Relaxed structures from a DFT study of these cases:
- MoOCl4 adsorbed on bare Cu(100)
- the reaction MoOCl4 → MoOCl3* + Cl* on bare Cu(100)

They can include metastable forms and reference structures, such as a clean host or a free molecule. Learned potentials proposed many of the starting structures, and made any amorphous part.

A slab (Cl4Cu64MoO), relaxed in r2SCAN+rVV10 with the first 32 atoms held:
70
Lattice="10.07 0 0 0 10.07 0 0 0 25" pbc="T T F"
Cu 1.259 1.259 6
Cu 3.776 1.259 6
Cu 6.294 1.259 6
Cu 8.811 1.259 6
Cu 1.259 3.776 6
Cu 3.776 3.776 6
Cu 6.294 3.776 6
Cu 8.811 3.776 6
Cu 1.259 6.294 6
Cu 3.776 6.294 6
Cu 6.294 6.294 6
Cu 8.811 6.294 6
Cu 1.259 8.811 6
Cu 3.776 8.811 6
Cu 6.294 8.811 6
Cu 8.811 8.811 6
Cu 0 0 7.78
Cu 2.518 0 7.78
Cu 5.035 0 7.78
Cu 7.552 0 7.78
Cu 0 2.518 7.78
Cu 2.518 2.518 7.78
Cu 5.035 2.518 7.78
Cu 7.552 2.518 7.78
Cu 0 5.035 7.78
Cu 2.518 5.035 7.78
Cu 5.035 5.035 7.78
Cu 7.552 5.035 7.78
Cu 0 7.552 7.78
Cu 2.518 7.552 7.78
Cu 5.035 7.552 7.78
Cu 7.552 7.552 7.78
Cu 1.259 1.255 9.566
Cu 3.783 1.263 9.569
Cu 6.294 1.271 9.582
Cu 8.806 1.263 9.569
Cu 1.259 3.776 9.571
Cu 3.794 3.781 9.585
Cu 6.294 3.782 9.637
Cu 8.793 3.779 9.584
Cu 1.258 6.288 9.573
Cu 3.787 6.286 9.578
Cu 6.293 6.273 9.594
Cu 8.801 6.284 9.578
Cu 1.26 8.803 9.552
Cu 3.781 8.816 9.573
Cu 6.294 8.822 9.578
Cu 8.809 8.815 9.572
Cu 0.027 2.513 11.299
Cu 2.492 2.514 11.299
Cu 0.022 5.031 11.311
Cu 2.493 5.033 11.31
Cu 0.005 7.555 11.291
Cu 2.515 7.555 11.291
Cu 5.037 7.581 11.304
Cu 7.553 7.579 11.303
Cu 7.558 10.05 11.327
Cu 0.015 10.054 11.284
Cu 2.503 10.055 11.284
Cu 5.03 10.052 11.329
Cu 5.02 2.518 11.35
Cu 7.569 2.516 11.351
Cu 5.016 5.062 11.397
Cu 7.569 5.062 11.396
Cl 4.635 1.869 13.522
Cl 7.951 1.873 13.524
Cl 4.636 5.193 13.652
Cl 7.944 5.195 13.652
Mo 6.29 3.512 14.187
O 6.289 3.429 15.831

A slab (Cl4Cu64MoO), relaxed in r2SCAN+rVV10 with the first 32 atoms held:
70
Lattice="10.07 0 0 0 10.07 0 0 0 25" pbc="T T F"
Cu 1.259 1.259 6
Cu 3.776 1.259 6
Cu 6.294 1.259 6
Cu 8.811 1.259 6
Cu 1.259 3.776 6
Cu 3.776 3.776 6
Cu 6.294 3.776 6
Cu 8.811 3.776 6
Cu 1.259 6.294 6
Cu 3.776 6.294 6
Cu 6.294 6.294 6
Cu 8.811 6.294 6
Cu 1.259 8.811 6
Cu 3.776 8.811 6
Cu 6.294 8.811 6
Cu 8.811 8.811 6
Cu 0 0 7.78
Cu 2.518 0 7.78
Cu 5.035 0 7.78
Cu 7.552 0 7.78
Cu 0 2.518 7.78
Cu 2.518 2.518 7.78
Cu 5.035 2.518 7.78
Cu 7.552 2.518 7.78
Cu 0 5.035 7.78
Cu 2.518 5.035 7.78
Cu 5.035 5.035 7.78
Cu 7.552 5.035 7.78
Cu 0 7.552 7.78
Cu 2.518 7.552 7.78
Cu 5.035 7.552 7.78
Cu 7.552 7.552 7.78
Cu 1.259 1.259 9.569
Cu 3.784 1.266 9.573
Cu 6.293 1.277 9.586
Cu 8.804 1.265 9.572
Cu 1.257 3.776 9.572
Cu 3.795 3.777 9.588
Cu 6.292 3.778 9.642
Cu 8.792 3.777 9.586
Cu 1.258 6.292 9.571
Cu 3.785 6.285 9.575
Cu 6.294 6.274 9.588
Cu 8.804 6.286 9.574
Cu 1.26 8.81 9.552
Cu 3.778 8.811 9.57
Cu 6.294 8.813 9.572
Cu 8.811 8.813 9.569
Cu 0.025 2.514 11.306
Cu 2.492 2.517 11.306
Cu 0.022 5.034 11.312
Cu 2.491 5.035 11.305
Cu 0.01 7.56 11.287
Cu 2.512 7.559 11.288
Cu 5.037 7.576 11.307
Cu 7.555 7.58 11.303
Cu 5.033 10.045 11.309
Cu 7.553 10.048 11.31
Cu 0.011 10.059 11.285
Cu 2.509 10.061 11.287
Cu 5.016 2.5 11.376
Cu 7.569 2.505 11.368
Cu 5.013 5.053 11.384
Cu 7.566 5.058 11.378
Cl 4.658 2.086 13.601
Cl 7.974 2.065 13.582
Cl 4.68 5.402 13.623
Cl 7.997 5.38 13.605
Mo 6.329 3.73 14.202
O 6.34 3.717 15.848

A slab (Cl4Cu64MoO), relaxed in r2SCAN+rVV10 with the first 32 atoms held:
70
Lattice="10.07 0 0 0 10.07 0 0 0 25" pbc="T T F"
Cu 1.259 1.259 6
Cu 3.776 1.259 6
Cu 6.294 1.259 6
Cu 8.811 1.259 6
Cu 1.259 3.776 6
Cu 3.776 3.776 6
Cu 6.294 3.776 6
Cu 8.811 3.776 6
Cu 1.259 6.294 6
Cu 3.776 6.294 6
Cu 6.294 6.294 6
Cu 8.811 6.294 6
Cu 1.259 8.811 6
Cu 3.776 8.811 6
Cu 6.294 8.811 6
Cu 8.811 8.811 6
Cu 0 0 7.78
Cu 2.518 0 7.78
Cu 5.035 0 7.78
Cu 7.552 0 7.78
Cu 0 2.518 7.78
Cu 2.518 2.518 7.78
Cu 5.035 2.518 7.78
Cu 7.552 2.518 7.78
Cu 0 5.035 7.78
Cu 2.518 5.035 7.78
Cu 5.035 5.035 7.78
Cu 7.552 5.035 7.78
Cu 0 7.552 7.78
Cu 2.518 7.552 7.78
Cu 5.035 7.552 7.78
Cu 7.552 7.552 7.78
Cu 1.275 1.268 9.577
Cu 3.769 1.264 9.576
Cu 6.301 1.264 9.576
Cu 8.794 1.268 9.578
Cu 1.271 3.777 9.572
Cu 3.78 3.776 9.603
Cu 6.29 3.776 9.603
Cu 8.799 3.776 9.572
Cu 1.276 6.285 9.578
Cu 3.769 6.288 9.577
Cu 6.301 6.289 9.576
Cu 8.795 6.285 9.578
Cu 1.254 8.811 9.559
Cu 3.79 8.811 9.589
Cu 6.28 8.811 9.589
Cu 8.815 8.811 9.559
Cu 0.001 0 11.299
Cu 0 2.506 11.274
Cu 5.034 2.506 11.318
Cu 0.001 5.047 11.274
Cu 5.036 5.047 11.316
Cu -0.001 7.554 11.299
Cu 2.497 7.573 11.297
Cu 5.034 7.571 11.349
Cu 7.572 7.573 11.296
Cu 2.498 10.05 11.296
Cu 7.572 10.05 11.296
Cu 5.036 10.052 11.346
Cu 2.479 2.488 11.38
Cu 7.59 2.488 11.381
Cu 2.481 5.064 11.382
Cu 7.591 5.064 11.381
Cl 2.662 3.784 13.443
Cl 7.409 3.779 13.444
Cl 5.031 1.416 13.463
Cl 5.038 6.152 13.46
Mo 5.036 3.784 14.061
O 5.037 3.788 15.709

A slab (Cl4Cu64MoO), relaxed in r2SCAN+rVV10 with the first 32 atoms held:
70
Lattice="10.07 0 0 0 10.07 0 0 0 25" pbc="T T F"
Cu 1.259 1.259 6
Cu 3.776 1.259 6
Cu 6.294 1.259 6
Cu 8.811 1.259 6
Cu 1.259 3.776 6
Cu 3.776 3.776 6
Cu 6.294 3.776 6
Cu 8.811 3.776 6
Cu 1.259 6.294 6
Cu 3.776 6.294 6
Cu 6.294 6.294 6
Cu 8.811 6.294 6
Cu 1.259 8.811 6
Cu 3.776 8.811 6
Cu 6.294 8.811 6
Cu 8.811 8.811 6
Cu 0 0 7.78
Cu 2.518 0 7.78
Cu 5.035 0 7.78
Cu 7.552 0 7.78
Cu 0 2.518 7.78
Cu 2.518 2.518 7.78
Cu 5.035 2.518 7.78
Cu 7.552 2.518 7.78
Cu 0 5.035 7.78
Cu 2.518 5.035 7.78
Cu 5.035 5.035 7.78
Cu 7.552 5.035 7.78
Cu 0 7.552 7.78
Cu 2.518 7.552 7.78
Cu 5.035 7.552 7.78
Cu 7.552 7.552 7.78
Cu 1.266 1.24 9.597
Cu 8.816 1.246 9.578
Cu 3.776 1.256 9.58
Cu 6.28 1.254 9.579
Cu 1.26 3.78 9.58
Cu 3.77 3.796 9.598
Cu 6.289 3.789 9.579
Cu 8.823 3.78 9.577
Cu 1.234 6.275 9.562
Cu 3.795 6.27 9.563
Cu 6.29 6.294 9.58
Cu 8.83 6.3 9.597
Cu 1.24 8.836 9.562
Cu 3.8 8.831 9.563
Cu 6.274 8.805 9.597
Cu 8.816 8.81 9.58
Cu 2.516 7.553 11.139
Cu 7.539 0.005 11.3
Cu 2.517 2.519 11.294
Cu 5.041 2.533 11.301
Cu 7.553 2.517 11.305
Cu 10.065 2.503 11.3
Cu 7.568 5.03 11.3
Cu 7.553 7.553 11.294
Cu 2.504 0.005 11.371
Cu 5.055 0.03 11.37
Cu 10.04 0.018 11.366
Cu 2.531 5.033 11.373
Cu 5.065 5.016 11.368
Cu 10.051 5.004 11.363
Cu 10.065 7.537 11.373
Cu 5.038 7.565 11.372
Cl 1.685 5.345 13.519
Cl 4.752 6.693 13.513
Cl 0.33 8.408 13.51
Cl 3.397 9.768 13.505
Mo 2.544 7.556 14.101
O 2.545 7.564 15.746

A slab (Cl4Cu64MoO), relaxed in r2SCAN+rVV10 with the first 32 atoms held:
70
Lattice="10.07 0 0 0 10.07 0 0 0 25" pbc="T T F"
Cu 1.259 1.259 6
Cu 3.776 1.259 6
Cu 6.294 1.259 6
Cu 8.811 1.259 6
Cu 1.259 3.776 6
Cu 3.776 3.776 6
Cu 6.294 3.776 6
Cu 8.811 3.776 6
Cu 1.259 6.294 6
Cu 3.776 6.294 6
Cu 6.294 6.294 6
Cu 8.811 6.294 6
Cu 1.259 8.811 6
Cu 3.776 8.811 6
Cu 6.294 8.811 6
Cu 8.811 8.811 6
Cu 0 0 7.78
Cu 2.518 0 7.78
Cu 5.035 0 7.78
Cu 7.552 0 7.78
Cu 0 2.518 7.78
Cu 2.518 2.518 7.78
Cu 5.035 2.518 7.78
Cu 7.552 2.518 7.78
Cu 0 5.035 7.78
Cu 2.518 5.035 7.78
Cu 5.035 5.035 7.78
Cu 7.552 5.035 7.78
Cu 0 7.552 7.78
Cu 2.518 7.552 7.78
Cu 5.035 7.552 7.78
Cu 7.552 7.552 7.78
Cu 6.302 6.285 9.549
Cu 1.242 1.276 9.59
Cu 3.78 1.266 9.565
Cu 6.297 1.272 9.571
Cu 8.812 1.278 9.586
Cu 1.24 3.775 9.586
Cu 3.804 3.781 9.588
Cu 6.293 3.777 9.567
Cu 8.819 3.768 9.63
Cu 1.246 6.29 9.571
Cu 3.788 6.301 9.566
Cu 8.81 6.295 9.567
Cu 1.252 8.807 9.565
Cu 3.784 8.803 9.577
Cu 6.287 8.8 9.565
Cu 8.807 8.784 9.589
Cu 2.513 0.005 11.295
Cu 5.027 0.004 11.281
Cu 2.547 2.522 11.293
Cu 2.534 5.036 11.274
Cu 5.005 5.026 11.337
Cu 7.587 5.001 11.33
Cu 2.514 7.561 11.281
Cu 7.561 7.583 11.337
Cu 10.066 10.041 11.293
Cu 7.551 10.054 11.275
Cu 0.043 2.475 11.424
Cu 5.017 2.503 11.361
Cu 7.527 2.495 11.375
Cu 0.023 5.06 11.371
Cu 0.014 7.571 11.363
Cu 4.997 7.59 11.351
Cl 6.287 6.3 12.987
O 9.898 2.7 13.406
Cl 6.679 2.486 13.538
Mo 8.695 3.899 13.476
Cl 0.031 5.923 13.53
Cl 8.033 4.566 15.583

A slab (Cl4Cu64MoO), relaxed in r2SCAN+rVV10 with the first 32 atoms held:
70
Lattice="10.07 0 0 0 10.07 0 0 0 25" pbc="T T F"
Cu 1.259 1.259 6
Cu 3.776 1.259 6
Cu 6.294 1.259 6
Cu 8.811 1.259 6
Cu 1.259 3.776 6
Cu 3.776 3.776 6
Cu 6.294 3.776 6
Cu 8.811 3.776 6
Cu 1.259 6.294 6
Cu 3.776 6.294 6
Cu 6.294 6.294 6
Cu 8.811 6.294 6
Cu 1.259 8.811 6
Cu 3.776 8.811 6
Cu 6.294 8.811 6
Cu 8.811 8.811 6
Cu 0 0 7.78
Cu 2.518 0 7.78
Cu 5.035 0 7.78
Cu 7.552 0 7.78
Cu 0 2.518 7.78
Cu 2.518 2.518 7.78
Cu 5.035 2.518 7.78
Cu 7.552 2.518 7.78
Cu 0 5.035 7.78
Cu 2.518 5.035 7.78
Cu 5.035 5.035 7.78
Cu 7.552 5.035 7.78
Cu 0 7.552 7.78
Cu 2.518 7.552 7.78
Cu 5.035 7.552 7.78
Cu 7.552 7.552 7.78
Cu 1.257 1.263 9.548
Cu 6.295 8.817 9.546
Cu 3.797 1.24 9.586
Cu 6.289 1.271 9.619
Cu 8.766 1.267 9.601
Cu 1.273 3.792 9.589
Cu 3.757 3.762 9.565
Cu 6.309 3.751 9.56
Cu 8.801 3.788 9.581
Cu 1.281 6.273 9.587
Cu 3.762 6.31 9.566
Cu 6.324 6.313 9.558
Cu 8.79 6.295 9.609
Cu 1.258 8.801 9.551
Cu 3.793 8.8 9.579
Cu 8.801 8.818 9.57
Cu 5.043 5.067 11.169
Cu 0.016 0.001 11.283
Cu 0.008 2.503 11.277
Cu 2.472 2.476 11.302
Cu 0.027 5.046 11.296
Cu 0.014 7.563 11.289
Cu 2.505 7.571 11.301
Cu 2.495 10.056 11.282
Cu 7.591 0.032 11.366
Cu 4.984 2.475 11.37
Cu 7.577 2.526 11.412
Cu 7.545 5.085 11.407
Cu 5.013 7.497 11.372
Cu 7.584 7.564 11.354
Cu 4.998 10.046 11.353
Cu 2.577 5.028 11.479
Cl 6.314 8.872 12.988
O 4.645 2.565 13.351
Cl 7.346 3.845 13.374
Mo 4.723 4.284 13.416
Cl 2.396 4.708 13.759
Cl 5.3 5.852 14.981
